Relaxed surfaces of Ta4GaZnC (F-43m)

Miller indices refer to the conventional cell with roughly a = 11.8 Å. A slab's termination, or an adsorbate's site, needn't be the most stable one. Unless it was free, the lattice is the bulk crystal's, which may come from another functional.

A (111) slab (8 C, 8 Ga, 32 Ta and 8 Zn atoms), relaxed in r2SCAN with the first 21 atoms held:
56
Lattice="8.37 0 0 -4.185 7.2487 0 0 0 27.0925" pbc="T T F"
Ta 0 1.844 11.871
Ta -2.588 6.327 11.871
Ta 2.588 6.327 11.871
Ta 0 4.832 12.163
C 2.113 1.22 12.312
C 6.257 1.22 12.312
C 4.185 4.809 12.312
Ta 4.185 0.518 12.808
Ta 2.541 3.365 12.808
Ta 5.829 3.365 12.808
Ga 0 3.138 14.284
Ga -1.467 5.68 14.284
Ga 1.467 5.68 14.284
Ta 1.597 0.922 14.478
Ta 6.773 0.922 14.478
Ta 4.185 5.405 14.478
Zn 4.185 2.416 14.598
C 0 0 15.762
Ta 4.185 0.149 15.79
Ta 2.221 3.55 15.79
Ta 6.149 3.55 15.79
Zn 0 4.832 7.184
Ga 1.473 0.851 7.481
Ga 6.897 0.851 7.481
Ga 4.185 5.547 7.481
Ta 4.185 0.615 7.815
Ta 2.625 3.317 7.815
Ta 5.745 3.317 7.815
Ta 0 2.687 8.776
Ta -1.858 5.905 8.776
Ta 1.858 5.905 8.776
C 4.185 2.416 8.99
Ga 0 0 9.751
Ta 2.592 1.497 10.209
Ta 5.778 1.497 10.209
Ta 4.185 4.255 10.209
Zn -1.593 3.913 10.405
Zn 1.593 3.913 10.405
Zn 0 6.672 10.405
Ga 0 4.832 16.766
Ta 0 1.864 16.965
Ta -2.571 6.317 16.965
Ta 2.571 6.317 16.965
Zn 2.692 1.554 17.382
Zn 5.678 1.554 17.382
Zn 4.185 4.14 17.382
Ta -1.667 3.87 18.725
Ta 1.667 3.87 18.725
Ta 0 6.757 18.725
C 0 2.433 19.208
C -2.078 6.032 19.208
C 2.078 6.032 19.208
Ta 1.463 0.845 19.519
Ta 6.907 0.845 19.519
Ta 4.185 2.416 19.455
Ta 4.185 5.559 19.519

A (111) slab (8 C, 8 Ga, 32 Ta and 8 Zn atoms), relaxed in r2SCAN with the first 21 atoms held:
56
Lattice="8.37 0 0 -4.185 7.2487 0 0 0 27.1194" pbc="T T F"
C 4.185 2.416 11.341
Ta 0 2.565 11.369
Ta -1.964 5.966 11.369
Ta 1.964 5.966 11.369
Ga 0 0 12.259
Ta 2.541 1.467 12.537
Ta 5.829 1.467 12.537
Ta 4.185 4.315 12.537
Zn -1.628 3.892 12.835
Zn 1.628 3.892 12.835
Zn 0 6.713 12.835
Ta 0 1.844 14.284
Ta -2.588 6.327 14.284
Ta 2.588 6.327 14.284
Ta 0 4.832 14.576
C 2.113 1.22 14.725
C 6.257 1.22 14.725
C 4.185 4.809 14.725
Ta 4.185 0.518 15.221
Ta 2.541 3.365 15.221
Ta 5.829 3.365 15.221
Ta 0 0 7.56
Ta 2.706 1.562 7.601
Ta 5.664 1.562 7.601
Ta 4.185 4.124 7.601
C -2.069 3.638 7.853
C 2.069 3.638 7.853
C 0 7.221 7.853
Ta 0 2.848 8.344
Ta -1.718 5.825 8.344
Ta 1.718 5.825 8.344
Ga 1.433 0.827 9.816
Ga 6.937 0.827 9.816
Ga 4.185 5.594 9.816
Ta 4.185 0.574 10.09
Ta 2.59 3.337 10.09
Ta 5.78 3.337 10.09
Zn 0 4.832 10.072
Ga 0 3.165 16.704
Ga -1.444 5.666 16.704
Ga 1.444 5.666 16.704
Ta 1.582 0.913 16.848
Ta 6.788 0.913 16.848
Ta 4.185 5.422 16.848
Zn 4.185 2.416 17.082
C 0 0 18.145
Ta 4.185 0.134 18.318
Ta 2.208 3.558 18.318
Ta 6.162 3.558 18.318
Ta 0 1.89 19.186
Ta -2.548 6.304 19.186
Ta 2.548 6.304 19.186
Ga 0 4.832 19.307
Zn 2.698 1.558 20.047
Zn 5.672 1.558 20.047
Zn 4.185 4.133 20.047

A (110) slab (12 C, 12 Ga, 48 Ta and 12 Zn atoms), relaxed in r2SCAN with the first 28 atoms held:
84
Lattice="8.37 0 0 0 11.837 0 0 0 25.9877" pbc="T T F"
Zn 1.628 1.808 11.635
Zn 6.742 1.808 11.635
Ta 4.185 2.325 11.635
Ta 1.964 4.348 11.635
Ta 6.406 4.348 11.635
Ta 0 6.62 11.635
Ga 2.718 6.956 11.635
Ga 5.652 6.956 11.635
Ta 4.185 9.512 11.635
C 2.113 10.372 11.635
C 6.257 10.372 11.635
Ta 0 11.136 11.635
Ga 4.185 4.881 13.102
Ta 1.597 8.878 13.232
Ta 6.773 8.878 13.232
Ta 2.541 0 13.279
Ta 5.829 0 13.279
Zn 0 4.111 13.263
Ta 0 1.571 13.599
C 4.185 1.465 13.707
C 0 7.384 13.748
Ta 4.185 7.489 13.856
Ta 2.588 2.959 14.223
Ta 5.782 2.959 14.223
Ta 1.644 5.919 14.176
Ta 6.726 5.919 14.176
Zn 4.185 10.029 14.192
Ga 0 10.799 14.353
Zn 2.63 7.623 7.016
Zn 5.74 7.623 7.016
Ga 1.484 0.971 7.372
Ga 6.886 0.971 7.372
Ta 2.189 10.211 7.487
Ta 6.181 10.211 7.487
Ta 0 3.73 7.56
C 2.076 4.467 7.634
C 6.294 4.467 7.634
Ta 4.185 5.058 7.599
Ta 4.185 0.554 7.656
Ta 0 8.316 7.658
Ga 0 10.861 8.875
Ta 2.589 2.901 9.014
Ta 5.781 2.901 9.014
Zn 4.185 9.959 9.042
Ta 1.635 5.964 9.069
Ta 6.735 5.964 9.069
Ta 4.185 7.419 9.233
C 4.185 1.426 9.601
Ta 0 1.605 9.6
C 0 7.421 9.57
Ta 2.545 11.787 10.02
Ta 5.825 11.787 10.02
Zn 0 4.137 10.057
Ta 1.59 8.911 10.071
Ta 6.78 8.911 10.071
Ga 4.185 4.855 10.226
Ta 4.185 0.772 15.773
Ga 1.434 1.054 15.805
Ga 6.936 1.054 15.805
C 2.079 4.444 15.791
C 6.291 4.444 15.791
Ta 4.185 5.222 15.807
Zn 2.594 7.702 15.836
Zn 5.776 7.702 15.836
Ta 0 8.244 15.779
Ta 0 3.635 15.891
Ta 2.296 10.288 15.94
Ta 6.074 10.288 15.94
Ta 2.688 2.959 17.322
Ta 5.682 2.959 17.322
Ta 1.525 5.867 17.374
Ta 6.845 5.867 17.374
Ga 0 10.82 17.614
Ta 4.185 7.403 17.856
C 4.185 1.523 17.997
C 0 7.294 17.979
Ta 2.533 0.191 18.142
Ta 5.837 0.191 18.142
Ta 0 1.652 18.056
Ta 1.589 8.705 18.168
Ta 6.781 8.705 18.168
Zn 4.185 9.947 18.266
Ga 4.185 4.956 18.547
Zn 0 4.095 18.694

A (211) slab (20 C, 20 Ga, 80 Ta and 20 Zn atoms), relaxed in r2SCAN with the first 50 atoms held:
140
Lattice="8.37 0 0 0 20.5023 0 0 0 26.6118" pbc="T T F"
C 2.072 16.239 11.211
C 6.298 16.239 11.211
Ta 2.221 5.927 11.297
Ta 6.149 5.927 11.297
Ta 2.541 8.909 11.482
Ta 5.829 8.909 11.482
Ta 2.588 14.073 11.509
Ta 5.782 14.073 11.509
Ga 2.718 0.599 11.584
Ga 5.652 0.599 11.584
Ga 0 7.433 11.709
Ta 0 0.405 11.858
Ta 0 15.743 11.913
Ta 0 12.761 12.282
Ta 4.185 2.72 12.431
Zn 4.185 7.12 12.431
C 4.185 12.789 12.431
Ga 4.185 18.705 12.431
C 0 2.571 12.454
Ta 0 4.759 12.949
Ta 0 9.846 13.004
Zn 0 18.129 12.967
Zn 2.557 4.461 13.371
Zn 5.813 4.461 13.371
Ta 2.541 11.593 13.38
Ta 5.829 11.593 13.38
Ta 2.588 16.68 13.353
Ta 5.782 16.68 13.353
C 2.113 9.405 13.628
C 6.257 9.405 13.628
Ta 1.964 19.595 13.714
Ta 6.406 19.595 13.714
Ta 1.644 2.075 13.898
Ta 6.726 2.075 13.898
Ta 1.597 7.239 13.926
Ta 6.773 7.239 13.926
Ga 1.467 14.267 14
Ga 6.903 14.267 14
Ga 4.185 0.599 14.125
Ta 4.185 8.909 14.329
Ta 4.185 14.073 14.275
Ta 4.185 5.927 14.699
Zn 0 0.286 14.847
C 0 5.955 14.847
Ga 0 11.871 14.847
Ta 0 16.389 14.847
C 4.185 16.239 14.87
Ta 4.185 3.012 15.42
Zn 4.185 11.295 15.383
Ta 4.185 18.428 15.365
Ta 0 5.512 7.325
Ga 4.185 11.499 7.345
Zn 4.185 0.194 7.444
Zn 2.376 18.914 7.706
Zn 5.994 18.914 7.706
Zn 0 11.405 8.111
C 0 16.254 8.142
C 4.185 5.393 8.208
Ta 4.185 17.08 8.212
Ta 0 2.91 8.428
Ta 0 18.244 8.406
Ta 2.295 4.726 8.566
Ta 6.075 4.726 8.566
Ta 2.595 9.872 8.717
Ta 5.775 9.872 8.717
Ta 2.294 12.69 8.738
Ta 6.076 12.69 8.738
C 2.113 2.55 8.808
C 6.257 2.55 8.808
Ga 1.473 7.347 8.936
Ga 6.897 7.347 8.936
Ta 1.513 0.512 9.148
Ta 6.857 0.512 9.148
Ga 4.185 14.488 9.128
Ta 1.727 15.873 9.145
Ta 6.643 15.873 9.145
Ta 4.185 7.109 9.513
Ta 4.185 1.976 9.553
Ta 4.185 19.521 9.72
Zn 0 13.745 9.763
Ta 0 9.424 9.891
C 0 19.66 10.007
Ga 0 5.068 10.07
C 4.185 9.356 10.054
Zn 4.185 4.439 10.44
Ta 4.185 11.584 10.606
Ta 4.185 16.6 10.825
Ta 1.707 18.427 10.848
Ta 6.663 18.427 10.848
Zn 1.554 11.32 10.862
Zn 6.816 11.32 10.862
Ta 1.604 3.029 11.009
Ta 6.766 3.029 11.009
Ta 1.589 9.852 15.752
Ta 6.781 9.852 15.752
Zn 1.584 18.158 15.842
Zn 6.786 18.158 15.842
Ta 1.548 4.743 15.852
Ta 6.822 4.743 15.852
C 2.088 2.571 16.022
C 6.282 2.571 16.022
Ta 2.536 0.355 16.31
Ta 5.834 0.355 16.31
Ta 2.365 12.815 16.314
Ta 6.005 12.815 16.314
Ta 2.593 15.718 16.284
Ta 5.777 15.718 16.284
Ga 2.778 7.444 16.418
Ga 5.592 7.444 16.418
Ga 0 14.265 16.452
Ta 0 7.323 16.56
Ta 0 2.176 16.697
C 4.185 19.66 17.233
C 0 9.467 17.287
Ga 4.185 5.1 17.407
Ta 4.185 9.747 17.42
Ta 0 19.622 17.357
Ta 0 11.724 17.644
Ta 0 16.706 17.785
Ta 2.695 2.857 18.029
Ta 5.675 2.857 18.029
Ta 2.694 18.337 18.171
Ta 5.676 18.337 18.171
Ta 1.547 5.86 18.429
Ta 6.823 5.86 18.429
Ta 1.654 8.807 18.496
Ta 6.716 8.807 18.496
C 2.064 16.26 18.481
C 6.306 16.26 18.481
Zn 4.185 13.167 18.648
Ta 4.185 15.827 18.633
Ta 1.501 14.192 18.652
Ta 6.869 14.192 18.652
Ta 4.185 0.594 18.805
Zn 2.423 11.398 18.801
Zn 5.947 11.398 18.801
Ga 1.439 0.652 18.938
Ga 6.931 0.652 18.938
Zn 0 3.653 18.942
Ga 4.185 7.429 18.855

A (311) slab (12 C, 12 Ga, 48 Ta and 12 Zn atoms), relaxed in r2SCAN with the first 31 atoms held:
84
Lattice="8.37 0 0 -4.185 13.8801 0 0 0 26.6368" pbc="T T F"
Zn 0 4.065 11.647
Ta -1.644 8.608 11.79
Ta 1.644 8.608 11.79
Ta 4.185 12.541 11.907
C 0 12.594 12.049
Ta 1.964 5.639 12.127
Ta 6.406 5.639 12.127
Ta 2.588 2.706 12.279
Ta 5.782 2.706 12.279
Ga 4.185 7.194 12.27
Zn 0 7.011 13.036
Ta 4.185 9.796 13.125
Ta -1.644 11.582 13.192
Ta 1.644 11.582 13.192
Ga 1.467 0.442 13.337
Ga 6.903 0.442 13.337
Ta 4.185 0.299 13.641
Ta 0 2.679 13.802
C -2.072 9.47 13.816
C 2.072 9.47 13.816
C 4.185 2.536 13.85
Ta 4.185 4.777 13.957
Zn 1.628 4.556 14.424
Zn 6.742 4.556 14.424
Ta 2.588 7.389 14.487
Ta 5.782 7.389 14.487
Ta 0 9.103 14.594
Ga 4.185 12.11 14.588
Zn 0 11.636 15.216
Ta 2.541 2.298 15.359
Ta 5.829 2.298 15.359
Ga 0 10.491 7.378
Ga 4.185 0.531 7.595
Zn 4.185 10.716 8.378
Ta 1.631 1.213 8.457
Ta 6.739 1.213 8.457
Ta -1.54 12.323 8.479
Ta 1.54 12.323 8.479
Ta -1.619 9.05 8.904
Ta 1.619 9.05 8.904
Zn 4.185 13.086 9.215
Ga 2.608 6.61 9.539
Ga 5.762 6.61 9.539
Ta 1.664 3.857 9.69
Ta 6.706 3.857 9.69
Ta 4.185 2.025 9.81
Ta 0 6.554 10.232
Ta 4.185 8.756 10.153
C 0 8.773 10.286
C 2.058 1.842 10.367
C 6.312 1.842 10.367
Ta 0 11.016 10.531
Zn -2.657 10.909 10.628
Zn 2.657 10.909 10.628
Ga 4.185 4.578 10.799
Ta -1.549 13.674 10.942
Ta 1.549 13.674 10.942
Ta 0 1.465 11.038
C 4.185 6.343 15.606
Ta 0 6.257 15.66
Ta -2.003 13.203 15.681
Ta 2.003 13.203 15.681
Ga 0 0.956 15.871
Ta -2.499 10.245 15.87
Ta 2.499 10.245 15.87
Ta 0 3.569 16.633
Zn 4.185 0.619 16.701
Ta 2.674 5.221 16.711
Ta 5.696 5.221 16.711
Ta 4.185 8.097 16.928
Ga -1.559 7.826 17.094
Ga 1.559 7.826 17.094
C 4.185 10.24 17.159
Ta 0 9.964 17.262
C 2.069 3.264 17.417
C 6.301 3.264 17.417
Ta 4.185 12.427 17.368
Ta 4.185 2.939 17.928
Ta 1.725 1.146 18.006
Ta 6.645 1.146 18.006
Zn -1.266 12.337 18.089
Zn 1.266 12.337 18.089
C 0 0.242 18.686
Ta 4.185 0.683 19.34

A (331) slab (16 C, 16 Ga, 64 Ta and 16 Zn atoms), relaxed in r2SCAN with the first 43 atoms held:
112
Lattice="8.37 0 0 4.185 18.242 0 0 0 26.7169" pbc="T T F"
Ta 8.37 7.403 11.202
Ta 5.829 12.859 11.605
Ta 10.911 12.859 11.605
Ta 8.37 14.461 11.556
Ta 1.964 5.192 11.723
Ta 6.406 5.192 11.723
C 4.185 14.383 11.686
Ta 5.782 15.956 11.845
Ta 10.958 15.956 11.845
Ta 4.185 3.223 12.187
Ta 6.773 9.967 12.238
Ta 9.967 9.967 12.238
Zn 1.628 2.72 12.306
Zn 6.742 2.72 12.306
Ta 8.37 0.277 12.881
Zn 4.185 11.308 12.908
Ga 8.37 12.095 12.888
Ga 4.185 6.048 13.029
C 8.37 8.632 13.082
C 6.298 17.776 13.056
C 10.443 17.776 13.056
Ta 4.185 8.759 13.164
Ta 8.37 16.939 13.254
Zn 8.37 5.335 13.362
Ta 6.726 7.304 13.836
Ta 10.014 7.304 13.836
Ga 6.903 14.451 13.84
Ga 9.837 14.451 13.84
Ta 4.185 14.124 13.917
Ta 2.541 1.337 14.32
Ta 5.829 1.337 14.32
Ta 8.37 2.939 14.271
C 4.185 2.862 14.401
Ta 6.149 11.913 14.438
Ta 10.591 11.913 14.438
Ta 2.588 4.434 14.561
Ta 5.782 4.434 14.561
Ta 8.37 9.944 14.902
Zn 2.557 9.441 15.021
Zn 5.813 9.441 15.021
Ta 5.782 16.688 14.953
Ta 10.958 16.688 14.953
Ga 8.37 0.574 15.604
Ta 4.185 5.017 7.642
C 2.051 4.517 7.778
C 6.319 4.517 7.778
Ta 8.37 3.758 7.868
Ga 1.493 1.005 8.346
Ga 6.877 1.005 8.346
Ta 4.185 0.653 8.705
Ta 4.185 7.852 8.677
Ta 1.699 6.296 8.925
Ta 6.67 6.296 8.925
C 8.37 7.737 8.886
Ta 6.336 16.719 9.039
Ta 10.405 16.72 9.039
Ta 6.889 9.282 9.296
Ta 9.851 9.282 9.296
Zn 6.867 14.11 9.3
Zn 9.873 14.111 9.3
Ta 2.589 3.26 9.497
Ta 5.78 3.26 9.496
Ta 4.185 14.876 9.619
Zn 8.37 4.714 10.185
Ga 4.185 5.468 10.2
C 6.263 11.078 10.309
C 10.477 11.078 10.309
Ta 8.37 11.68 10.257
Ga 4.185 17.647 10.284
C 4.185 1.928 10.401
Ta 8.37 2.115 10.366
Ta 4.185 10.231 10.478
Zn 8.37 16.798 10.579
Ga 2.755 7.757 11.079
Ga 5.615 7.757 11.079
Ta 2.554 0.553 11.16
Ta 5.816 0.553 11.16
Ta 4.185 6.988 15.59
Zn 8.37 18.008 15.654
C 2.081 6.22 15.763
C 6.289 6.22 15.764
C 4.185 15.363 15.784
Ta 8.37 5.443 16.036
Ga 8.37 12.775 16.022
Ta 8.37 15.456 15.992
Ta 5.857 14.118 16.41
Ta 10.883 14.117 16.411
Ga 1.45 2.879 16.523
Ga 6.92 2.879 16.523
Zn 4.185 12.058 16.544
Ta 4.185 2.553 16.56
Ta 6.835 7.97 16.968
Ta 9.905 7.97 16.968
Ta 4.185 9.511 17.09
Ta 6.751 10.896 17.082
Ta 9.989 10.897 17.083
Ta 2.198 0.302 17.218
Ta 6.172 0.302 17.218
C 8.37 9.492 17.247
Ta 4.185 16.709 17.463
Ta 2.686 5.064 17.588
Ta 5.684 5.064 17.588
Zn 6.895 16.088 18.161
Zn 9.845 16.088 18.161
Ga 4.185 7.29 18.336
C 4.185 3.776 18.546
Ga 8.37 1.171 18.645
Ta 8.37 3.907 18.594
Zn 8.37 6.448 18.624
Zn 4.185 0.127 19.041
Ta 2.555 2.489 18.963
Ta 5.816 2.489 18.963
